Relaxed structures: IrCuO4

In IrCuO4, every O atom was replaced by C, N or S. Each began in the structure of IrCuO4, and the atoms and the lattice relaxed within its symmetry.

IrCuO4 (Cmmm), spin-polarized, relaxed in PBEsol (our DFT code) (doubtful):
{"group": "Cmmm", "cell": {"a": 6.22, "b": 6.388, "c": 3.094}, "sites": [["Cu", "2a", 0, 0, 0], ["Ir", "2c", 0, 0.5, 0.5], ["O", "4h", 0.2027, 0, 0.5], ["O", "4i", 0, 0.3089, 0]]}

IrCuO4 (Cmmm), spin-polarized, relaxed in LDA (Quantum ESPRESSO) (doubtful):
{"group": "Cmmm", "cell": {"a": 6.172, "b": 6.275, "c": 3.078}, "sites": [["Cu", "2a", 0, 0, 0], ["Ir", "2c", 0, 0.5, 0.5], ["O", "4h", 0.2007, 0, 0.5], ["O", "4i", 0, 0.3066, 0]]}

IrCuO4 (Cmmm), spin-polarized, relaxed in N12 (VASP) (doubtful):
{"group": "Cmmm", "cell": {"a": 6.244, "b": 6.422, "c": 3.086}, "sites": [["Cu", "2a", 0, 0, 0], ["Ir", "2c", 0, 0.5, 0.5], ["O", "4h", 0.2048, 0, 0.5], ["O", "4i", 0, 0.3104, 0]]}

IrCuO4 (Cmmm), spin-polarized, relaxed in r2SCAN+rVV10 (our DFT code):
{"group": "Cmmm", "cell": {"a": 6.226, "b": 6.302, "c": 3.098}, "sites": [["Cu", "2a", 0, 0, 0], ["Ir", "2c", 0, 0.5, 0.5], ["O", "4h", 0.202, 0, 0.5], ["O", "4i", 0, 0.3064, 0]]}

IrCuO4 (Cmmm), spin-polarized, relaxed in HISS (our DFT code) (doubtful):
{"group": "Cmmm", "cell": {"a": 6.179, "b": 6.309, "c": 3.049}, "sites": [["Cu", "2a", 0, 0, 0], ["Ir", "2c", 0, 0.5, 0.5], ["O", "4h", 0.2001, 0, 0.5], ["O", "4i", 0, 0.3061, 0]]}

IrCuO4 (Cmmm), spin-polarized, relaxed in vdW-DF (SIESTA) (doubtful):
{"group": "Cmmm", "cell": {"a": 6.39, "b": 6.69, "c": 3.169}, "sites": [["Cu", "2a", 0, 0, 0], ["Ir", "2c", 0, 0.5, 0.5], ["O", "4h", 0.208, 0, 0.5], ["O", "4i", 0, 0.3136, 0]]}

IrCuC4 (Cmmm), unstable to distortion according to a learned potential, relaxed in PBEsol (our DFT code):
{"group": "Cmmm", "cell": {"a": 6.461, "b": 6.489, "c": 3.043}, "sites": [["C", "4h", 0.1901, 0, 0.5], ["C", "4i", 0, 0.2942, 0], ["Cu", "2a", 0, 0, 0], ["Ir", "2c", 0, 0.5, 0.5]]}

IrCuC4 (Cmmm), unstable to distortion according to a learned potential, relaxed in N12 (VASP):
{"group": "Cmmm", "cell": {"a": 6.486, "b": 6.497, "c": 3.051}, "sites": [["C", "4g", 0.2043, 0.5, 0], ["C", "4j", 0, 0.1924, 0.5], ["Cu", "2a", 0, 0, 0], ["Ir", "2c", 0, 0.5, 0.5]]}

IrCuC4 (Cmmm), unstable to distortion according to a learned potential, relaxed in r2SCAN+rVV10 (our DFT code):
{"group": "Cmmm", "cell": {"a": 6.502, "b": 6.509, "c": 3.05}, "sites": [["C", "4g", 0.206, 0.5, 0], ["C", "4j", 0, 0.192, 0.5], ["Cu", "2a", 0, 0, 0], ["Ir", "2c", 0, 0.5, 0.5]]}

IrCuC4 (Cmmm), unstable to distortion according to a learned potential, relaxed in HISS (our DFT code):
{"group": "Cmmm", "cell": {"a": 6.414, "b": 6.457, "c": 3.079}, "sites": [["C", "4h", 0.1863, 0, 0.5], ["C", "4i", 0, 0.2992, 0], ["Cu", "2a", 0, 0, 0], ["Ir", "2c", 0, 0.5, 0.5]]}

IrCuC4 (Cmmm), unstable to distortion according to a learned potential, relaxed in HSE06 (our DFT code):
{"group": "Cmmm", "cell": {"a": 6.464, "b": 6.484, "c": 3.07}, "sites": [["C", "4h", 0.1899, 0, 0.5], ["C", "4i", 0, 0.2972, 0], ["Cu", "2a", 0, 0, 0], ["Ir", "2c", 0, 0.5, 0.5]]}

IrCuC4 (Cmmm), unstable to distortion according to a learned potential, relaxed in vdW-DF (SIESTA):
{"group": "Cmmm", "cell": {"a": 6.648, "b": 6.747, "c": 3.122}, "sites": [["C", "4g", 0.203, 0.5, 0], ["C", "4j", 0, 0.1994, 0.5], ["Cu", "2a", 0, 0, 0], ["Ir", "2c", 0, 0.5, 0.5]]}

IrCuN4 (Cmmm), unstable to distortion according to a learned potential, relaxed in PBEsol (our DFT code):
{"group": "Cmmm", "cell": {"a": 6.274, "b": 6.297, "c": 3.051}, "sites": [["Cu", "2a", 0, 0, 0], ["Ir", "2c", 0, 0.5, 0.5], ["N", "4h", 0.1981, 0, 0.5], ["N", "4i", 0, 0.301, 0]]}

IrCuN4 (Cmmm), unstable to distortion according to a learned potential, relaxed in N12 (VASP):
{"group": "Cmmm", "cell": {"a": 6.313, "b": 6.324, "c": 3.053}, "sites": [["Cu", "2a", 0, 0, 0], ["Ir", "2c", 0, 0.5, 0.5], ["N", "4h", 0.2008, 0, 0.5], ["N", "4i", 0, 0.3021, 0]]}

IrCuN4 (Cmmm), unstable to distortion according to a learned potential, relaxed in r2SCAN+rVV10 (our DFT code):
{"group": "Cmmm", "cell": {"a": 6.28, "b": 6.293, "c": 3.057}, "sites": [["Cu", "2a", 0, 0, 0], ["Ir", "2c", 0, 0.5, 0.5], ["N", "4h", 0.199, 0, 0.5], ["N", "4i", 0, 0.3003, 0]]}

IrCuN4 (Cmmm), unstable to distortion according to a learned potential, relaxed in HISS (our DFT code):
{"group": "Cmmm", "cell": {"a": 6.155, "b": 6.266, "c": 3.094}, "sites": [["Cu", "2a", 0, 0, 0], ["Ir", "2c", 0, 0.5, 0.5], ["N", "4g", 0.2005, 0.5, 0], ["N", "4j", 0, 0.2056, 0.5]]}

IrCuN4 (Cmmm), unstable to distortion according to a learned potential, relaxed in HSE06 (our DFT code):
{"group": "Cmmm", "cell": {"a": 6.234, "b": 6.273, "c": 3.085}, "sites": [["Cu", "2a", 0, 0, 0], ["Ir", "2c", 0, 0.5, 0.5], ["N", "4g", 0.1987, 0.5, 0], ["N", "4j", 0, 0.2018, 0.5]]}

IrCuN4 (Cmmm), unstable to distortion according to a learned potential, relaxed in vdW-DF (SIESTA):
{"group": "Cmmm", "cell": {"a": 6.476, "b": 6.484, "c": 3.139}, "sites": [["Cu", "2a", 0, 0, 0], ["Ir", "2c", 0, 0.5, 0.5], ["N", "4g", 0.197, 0.5, 0], ["N", "4j", 0, 0.2048, 0.5]]}

IrCuS4 (Cmmm), unstable to distortion according to a learned potential, relaxed in PBEsol (our DFT code):
{"group": "Cmmm", "cell": {"a": 7.439, "b": 7.735, "c": 3.605}, "sites": [["Cu", "2a", 0, 0, 0], ["Ir", "2c", 0, 0.5, 0.5], ["S", "4h", 0.1897, 0, 0.5], ["S", "4i", 0, 0.308, 0]]}

IrCuS4 (Cmmm), unstable to distortion according to a learned potential, relaxed in LDA (Quantum ESPRESSO):
{"group": "Cmmm", "cell": {"a": 7.384, "b": 7.652, "c": 3.586}, "sites": [["Cu", "2a", 0, 0, 0], ["Ir", "2c", 0, 0.5, 0.5], ["S", "4h", 0.1896, 0, 0.5], ["S", "4i", 0, 0.3064, 0]]}

IrCuS4 (Cmmm), unstable to distortion according to a learned potential, relaxed in N12 (VASP):
{"group": "Cmmm", "cell": {"a": 7.394, "b": 8.0, "c": 3.568}, "sites": [["Cu", "2a", 0, 0, 0], ["Ir", "2c", 0, 0.5, 0.5], ["S", "4h", 0.1872, 0, 0.5], ["S", "4i", 0, 0.3154, 0]]}

IrCuS4 (Cmmm), unstable to distortion according to a learned potential, relaxed in r2SCAN+rVV10 (our DFT code):
{"group": "Cmmm", "cell": {"a": 7.495, "b": 7.829, "c": 3.598}, "sites": [["Cu", "2a", 0, 0, 0], ["Ir", "2c", 0, 0.5, 0.5], ["S", "4h", 0.1909, 0, 0.5], ["S", "4i", 0, 0.3086, 0]]}

IrCuS4 (Cmmm), unstable to distortion according to a learned potential, relaxed in HSE06 (our DFT code) (doubtful: it relaxed to a cell whose proportions differ from the given one's by over 8%):
{"group": "Cmmm", "cell": {"a": 7.404, "b": 8.678, "c": 3.527}, "sites": [["Cu", "2a", 0, 0, 0], ["Ir", "2c", 0, 0.5, 0.5], ["S", "4h", 0.1822, 0, 0.5], ["S", "4i", 0, 0.3269, 0]]}

IrCuS4 (Cmmm), unstable to distortion according to a learned potential, relaxed in vdW-DF (SIESTA):
{"group": "Cmmm", "cell": {"a": 7.709, "b": 8.282, "c": 3.676}, "sites": [["Cu", "2a", 0, 0, 0], ["Ir", "2c", 0, 0.5, 0.5], ["S", "4h", 0.1933, 0, 0.5], ["S", "4i", 0, 0.3135, 0]]}

IrCuC4 (Cmmm), held on the lattice of IrCuO4, relaxed in r2SCAN (our DFT code):
{"group": "Cmmm", "cell": {"a": 6.248, "b": 6.338, "c": 3.101}, "sites": [["C", "4h", 0.1821, 0, 0.5], ["C", "4i", 0, 0.2977, 0], ["Cu", "2a", 0, 0, 0], ["Ir", "2c", 0, 0.5, 0.5]]}

IrCuC4 (Cmmm), held on the lattice of IrCuO4, relaxed in PBEsol (our DFT code):
{"group": "Cmmm", "cell": {"a": 6.22, "b": 6.388, "c": 3.094}, "sites": [["C", "4h", 0.1809, 0, 0.5], ["C", "4i", 0, 0.2977, 0], ["Cu", "2a", 0, 0, 0], ["Ir", "2c", 0, 0.5, 0.5]]}

IrCuC4 (Cmmm), held on the lattice of IrCuO4, relaxed in N12 (VASP):
{"group": "Cmmm", "cell": {"a": 6.244, "b": 6.422, "c": 3.086}, "sites": [["C", "4h", 0.1818, 0, 0.5], ["C", "4i", 0, 0.299, 0], ["Cu", "2a", 0, 0, 0], ["Ir", "2c", 0, 0.5, 0.5]]}

IrCuC4 (Cmmm), held on the lattice of IrCuO4, relaxed in r2SCAN+rVV10 (our DFT code):
{"group": "Cmmm", "cell": {"a": 6.227, "b": 6.302, "c": 3.098}, "sites": [["C", "4h", 0.1816, 0, 0.5], ["C", "4i", 0, 0.2976, 0], ["Cu", "2a", 0, 0, 0], ["Ir", "2c", 0, 0.5, 0.5]]}

IrCuC4 (Cmmm), held on the lattice of IrCuO4, relaxed in HISS (our DFT code):
{"group": "Cmmm", "cell": {"a": 6.18, "b": 6.304, "c": 3.049}, "sites": [["C", "4h", 0.1804, 0, 0.5], ["C", "4i", 0, 0.2979, 0], ["Cu", "2a", 0, 0, 0], ["Ir", "2c", 0, 0.5, 0.5]]}

IrCuC4 (Cmmm), held on the lattice of IrCuO4, relaxed in HSE06 (our DFT code):
{"group": "Cmmm", "cell": {"a": 6.296, "b": 6.314, "c": 3.102}, "sites": [["C", "4g", 0.2009, 0.5, 0], ["C", "4j", 0, 0.1835, 0.5], ["Cu", "2a", 0, 0, 0], ["Ir", "2c", 0, 0.5, 0.5]]}

IrCuC4 (Cmmm), held on the lattice of IrCuO4, relaxed in vdW-DF (SIESTA):
{"group": "Cmmm", "cell": {"a": 6.391, "b": 6.686, "c": 3.169}, "sites": [["C", "4h", 0.1865, 0, 0.5], ["C", "4i", 0, 0.3019, 0], ["Cu", "2a", 0, 0, 0], ["Ir", "2c", 0, 0.5, 0.5]]}
